Relaxed surfaces of BiP7Ag24O32 (I23)

Miller indices refer to the conventional cell with roughly a = 12.1 Å. A slab's termination, or an adsorbate's site, needn't be the most stable one. Unless it was free, the lattice is the bulk crystal's, which may come from another functional.

A (110) slab (48 Ag, 2 Bi, 64 O and 14 P atoms), relaxed in r2SCAN with the first 64 atoms held:
128
Lattice="10.486 0 0 -3.4953 9.8863 0 0 0 31.3785" pbc="T T F"
Ag 4.279 9.817 11.409
O 2.815 3.981 11.747
O 6.479 9.156 12.144
O 1.133 9.453 12.143
Ag 6.289 3.172 12.195
O 8.534 4.205 12.151
Ag 2.404 1.799 12.252
Ag -0.7 8.057 12.368
Ag 6.289 6.884 12.488
P 0 0 13.413
P 5.133 0.31 13.413
O 6.689 0.295 13.421
O 9.965 1.461 13.417
O 4.62 1.763 13.413
P -1.418 4.943 13.413
O 0.123 4.943 13.413
Bi 3.495 4.943 13.413
O 5.536 4.943 13.413
O -1.952 6.405 13.405
O 2.815 6.867 13.413
O -1.944 9.882 13.409
Ag 4.394 8.224 14.338
Ag 7.829 2.026 14.458
Ag 0.894 2.866 14.574
Ag 0.894 6.987 14.631
O 8.534 4.219 14.683
O 6.473 9.16 14.682
O 1.12 9.448 14.675
O 2.815 3.981 15.079
Ag 7.829 7.307 15.417
Ag 2.573 0.168 15.587
Ag 6.289 4.774 15.556
Ag 4.394 2.502 15.792
O 4.62 6.533 16.167
O 6.473 1.736 16.431
O -0.521 6.688 16.427
Ag 2.573 9.213 16.462
Ag -0.7 4.292 16.632
O 1.12 1.598 16.683
Ag 2.404 5.51 16.717
Ag 9.563 0.505 16.752
P 5.133 7.26 17.425
O 6.689 7.274 17.435
O 4.615 8.727 17.443
P 6.991 2.472 17.694
O 8.542 2.477 17.692
O 6.479 3.936 17.696
P 0 7.415 17.694
O 1.551 7.414 17.7
O -0.518 8.877 17.688
O 3.194 2.317 17.945
P 1.638 2.316 17.963
O 1.133 3.788 17.953
Ag 4.279 4.242 18.636
O 4.629 6.532 18.705
Ag -2.597 9.047 18.671
Ag 7.775 5.714 18.756
Ag 4.334 0.553 18.926
O 6.47 1.738 18.957
O -0.512 6.681 18.961
O 1.124 1.59 19.221
Ag 7.885 0.033 19.596
Ag 9.395 2.577 19.832
Ag 2.796 7.424 19.801
O 0.941 1.298 7.768
Ag -2.626 8.244 7.753
O -0.908 6.547 8.005
Ag -1.187 4.38 8.257
O 4.265 6.557 8.28
Ag 9.618 0.378 8.41
O 8.394 2.417 8.399
Ag 2.665 5.199 8.492
O 6.11 1.318 8.551
O 1.131 3.707 8.562
Ag 2.427 9.09 8.703
P 1.557 2.224 8.828
O 3.088 2.164 8.857
O 1.338 7.242 9.011
O 6.38 3.763 9.138
P 7.038 2.363 9.155
O 6.583 7.049 9.246
P -0.206 7.242 9.189
O -0.697 8.706 9.291
O 4.792 8.817 9.268
P 5.052 7.262 9.378
Ag 4.42 3.781 10.139
Ag 4.133 0.766 10.216
O 1.009 1.784 10.238
Ag 7.618 5.416 10.391
O -0.545 6.485 10.508
Ag -2.518 9.205 10.461
O 7.361 2.016 10.651
O 4.594 6.799 10.787
Ag 1.001 4.972 10.991
Ag -0.747 2.683 11.109
Ag 2.405 7.571 11.226
Ag 0.85 5.027 19.901
O 6.359 8.953 20.321
Ag 5.966 3.142 20.627
O 2.883 4.066 20.64
O 8.212 4.38 20.677
Ag -0.771 8.387 20.719
Ag 5.913 6.7 20.804
O 1.627 9.368 20.895
Ag 2.599 1.669 20.954
O -2.232 6.742 21.551
O 5.002 4.642 21.916
P 3.463 4.755 21.899
P -1.82 5.291 21.851
O 3.081 6.258 21.907
O 3.931 9.447 21.921
O -0.269 5.194 22
O 9.69 1.888 22.139
P 2.444 9.681 22.18
O 1.698 0.065 22.279
Bi 6.595 9.709 22.267
O 5.765 1.273 22.644
Ag 0.891 6.9 22.602
Ag 0.878 3.11 22.682
Ag 7.659 2.542 22.835
O 2.834 4.1 23.175
O 8.012 4.81 23.174
Ag 3.983 2.249 23.295
Ag 4.412 7.406 23.253
O 1.936 8.755 23.343
Ag -0.188 9.338 23.425
Ag 6.99 6.606 23.847
O 6.12 8.516 24.005

A (110) slab (48 Ag, 2 Bi, 64 O and 14 P atoms), relaxed in r2SCAN with the first 66 atoms held:
128
Lattice="10.486 0 0 -3.4953 9.8863 0 0 0 31.5529" pbc="T T F"
Ag -0.7 2.481 11.444
Ag 2.404 7.52 11.475
Ag 4.279 9.817 11.614
O 2.815 3.981 11.952
O 6.479 9.156 12.349
O 1.133 9.453 12.348
Ag 6.289 3.172 12.4
O 8.534 4.205 12.356
Ag 2.404 1.799 12.458
Ag -0.7 8.057 12.573
Ag 6.289 6.884 12.693
P 0 0 13.618
P 5.133 0.31 13.618
O 6.689 0.295 13.626
O 9.965 1.461 13.622
O 4.62 1.763 13.618
P -1.418 4.943 13.618
O 0.123 4.943 13.618
Bi 3.495 4.943 13.618
O 5.536 4.943 13.618
O -1.952 6.405 13.61
O 2.815 6.867 13.618
O -1.944 9.882 13.614
Ag 4.394 8.224 14.543
Ag 7.829 2.026 14.663
Ag 0.894 2.866 14.779
Ag 0.894 6.987 14.836
O 8.534 4.219 14.888
O 6.473 9.16 14.887
O 1.12 9.448 14.88
O 2.815 3.981 15.284
Ag 7.829 7.307 15.622
Ag 2.573 0.168 15.792
Ag 6.289 4.774 15.761
Ag 4.394 2.502 15.997
O 4.62 6.533 16.372
O 6.473 1.736 16.636
O -0.521 6.688 16.632
Ag 2.573 9.213 16.667
Ag -0.7 4.292 16.837
O 1.12 1.598 16.888
Ag 2.404 5.51 16.922
Ag 9.563 0.505 16.957
P 5.133 7.26 17.63
O 6.689 7.274 17.64
O 4.615 8.727 17.648
P 6.991 2.472 17.899
O 8.542 2.477 17.897
O 6.479 3.936 17.901
P 0 7.415 17.899
O 1.551 7.414 17.905
O -0.518 8.877 17.893
P 1.638 2.316 18.168
O 3.194 2.317 18.15
O 1.133 3.788 18.158
Ag 4.279 4.242 18.841
O 4.629 6.532 18.91
Ag -2.597 9.047 18.876
Ag 7.775 5.714 18.961
Ag 4.334 0.553 19.131
O 6.47 1.738 19.162
O -0.512 6.681 19.166
O 1.124 1.59 19.426
Ag 7.885 0.033 19.801
Ag 9.395 2.577 20.037
Ag 2.796 7.424 20.006
Ag -1.754 9.583 7.748
O 0.832 1.703 7.816
Ag 6.873 5.465 7.898
O -0.691 6.445 8.115
Ag -1.117 4.379 8.385
O 4.74 6.478 8.388
O 8.344 2.534 8.486
Ag 9.584 0.488 8.603
Ag 2.909 5.315 8.647
O 6.169 1.275 8.678
O 3.096 2.083 8.946
P 1.59 2.356 9.016
O 1.287 3.878 8.97
Ag 2.451 9.09 8.979
O 1.461 7.203 9.24
P 7.029 2.368 9.292
O 6.252 3.72 9.279
P -0.098 7.191 9.31
O -0.57 8.671 9.321
O 4.847 8.808 9.439
P 5.216 7.302 9.612
O 6.771 7.205 9.674
O 1.035 1.731 10.342
Ag 4.128 0.777 10.439
Ag 4.377 3.73 10.408
Ag -2.541 9.138 10.537
Ag 7.726 5.444 10.69
O -0.52 6.553 10.662
O 7.386 2.051 10.778
O 4.583 6.772 10.913
Ag 0.916 4.915 11.226
Ag 0.792 4.992 20.163
O 6.283 8.91 20.535
O 8.242 4.449 20.799
Ag 5.932 3.158 20.869
O 2.865 4.207 20.889
Ag -0.935 8.081 20.947
O 1.683 9.191 20.921
Ag 5.951 6.548 20.984
Ag 2.726 1.787 21.107
O 8.009 6.6 22.105
O 7.148 0.272 22.229
O 4.969 4.603 22.237
P 3.46 4.835 22.18
P 8.569 5.169 22.158
O 3.166 6.366 22.18
O -0.636 1.835 22.251
O -0.34 5.248 22.265
Bi 6.78 9.724 22.345
O -1.65 9.81 22.275
P 2.145 9.834 22.259
O 4.861 1.271 22.452
Ag 0.915 6.901 22.78
Ag 7.636 2.306 22.907
Ag 0.875 3.189 22.852
Ag 4.532 7.648 23.227
O 8.037 4.341 23.322
O 2.72 4.256 23.431
O 1.86 8.843 23.434
Ag 3.415 2.172 23.806
Ag -0.337 9.158 23.824
O 6.074 8.849 23.99

A (100) slab (48 Ag, 2 Bi, 64 O and 14 P atoms), relaxed in r2SCAN with the first 48 atoms held:
128
Lattice="12.1082 0 0 0 12.1082 0 0 0 26.5682" pbc="T T F"
Ag 7.676 2.954 11.542
Ag 10.634 3.197 11.495
Ag 1.474 8.911 11.495
Ag 4.432 9.154 11.542
Bi 0 0 11.662
P 6.054 0 11.662
P 0 6.054 11.662
P 6.054 6.054 11.662
Ag 4.432 2.954 11.782
Ag 1.474 3.197 11.829
Ag 10.634 8.911 11.829
Ag 7.676 9.154 11.782
O 6.946 0.895 12.562
O 5.16 5.154 12.554
O 11.208 5.162 12.557
O 0.9 6.946 12.557
O 6.949 6.954 12.554
O 5.162 11.214 12.562
O 1.178 1.178 12.84
O 10.93 10.93 12.84
Ag 3.197 0.167 13.137
Ag 8.911 11.941 13.137
Ag 9.008 5.934 13.284
Ag 3.1 6.174 13.284
O 10.161 1.947 13.609
O 8.361 3.736 13.613
O 3.747 8.372 13.613
O 1.947 10.161 13.609
O 4.103 2.307 13.98
O 2.318 4.103 13.969
O 9.79 8.006 13.969
O 8.006 9.802 13.98
P 9.271 2.837 14.499
Ag 6.221 4.58 14.519
Ag 5.887 7.529 14.519
P 2.837 9.271 14.499
Ag 0.12 4.432 14.616
Ag 11.988 7.676 14.616
Ag 6.174 1.622 14.762
Ag 5.934 10.486 14.762
Ag 0.167 1.474 14.859
P 3.217 3.217 14.879
P 8.891 8.891 14.879
Ag 11.941 10.634 14.859
O 8.372 1.951 15.409
O 10.157 3.747 15.398
O 1.951 8.361 15.398
O 3.736 10.157 15.409
O 9.608 2.429 7.45
O 3.968 8.317 7.351
Ag 3.033 0.057 7.547
O 2.278 10.186 7.613
O 3.856 1.972 7.839
O 7.858 4.271 7.771
Ag 9.992 0.403 7.903
O 10.25 8.238 7.876
O 8.099 9.611 7.86
O 1.633 3.139 8.043
P 3.145 9.104 8.349
Ag 0.223 10.558 8.313
P 8.779 3.254 8.442
Ag 5.851 4.386 8.359
Ag 5.365 7.094 8.516
P 9.366 9.234 8.62
Ag 5.917 1.658 8.651
P 2.986 2.968 8.704
Ag 0.084 7.839 8.711
Ag 11.835 3.525 8.849
O 3.784 4.304 8.793
Ag 6.212 9.811 8.759
O 10.208 10.574 8.867
O 2.203 8.197 9.2
O 7.935 2.275 9.349
O 4.108 9.867 9.345
O 9.774 4.049 9.376
Ag 8.991 6.23 9.965
O 9.009 8.637 10.018
O 2.844 2.37 10.13
Ag 2.982 6.03 10.24
Ag 3.151 12.022 10.336
Ag 8.887 0.188 10.402
O 10.894 1.156 10.515
O 1.209 10.956 10.505
O 5.159 0.89 10.779
O 0.911 5.167 10.774
O 6.965 5.198 10.761
O 5.114 6.946 10.794
O 11.209 6.943 10.777
O 6.96 11.227 10.762
O 4.095 4.144 15.734
O 2.331 2.303 15.771
O 8.012 7.988 15.751
O 9.802 9.799 15.761
Ag 9.277 12.01 15.897
Ag 2.906 0.096 16.049
Ag 9.112 5.853 16.125
Ag 3.01 6.266 16.097
O 7.126 4.847 16.709
O 5.009 7.257 16.685
O 7.014 11.284 16.708
O 11.274 7.017 16.791
O 5.174 0.942 16.914
O 11.219 1.015 16.859
O 0.813 5.04 16.861
O 0.757 11.171 16.971
Ag 7.359 2.862 17.523
Ag 4.888 9.224 17.516
Ag 10.728 3.158 17.626
Ag 1.207 9.034 17.589
P 12.099 6.061 17.691
P 6.103 12.083 17.709
P 12.052 0.095 17.838
Ag 4.545 2.852 17.872
Ag 1.477 2.992 17.896
Ag 10.498 9.122 17.901
Ag 7.66 9.418 17.857
Bi 6.093 6.093 18.078
O 0.977 6.928 18.538
O 5.291 11.1 18.539
O 7.08 0.865 18.564
O 11.114 5.269 18.608
O 0.857 0.972 18.67
O 11.028 11.36 18.674
Ag 9.032 12.096 18.742
O 4.538 4.735 18.835
Ag 2.741 5.71 18.841
O 7.629 7.552 18.847
Ag 9.396 6.545 18.871
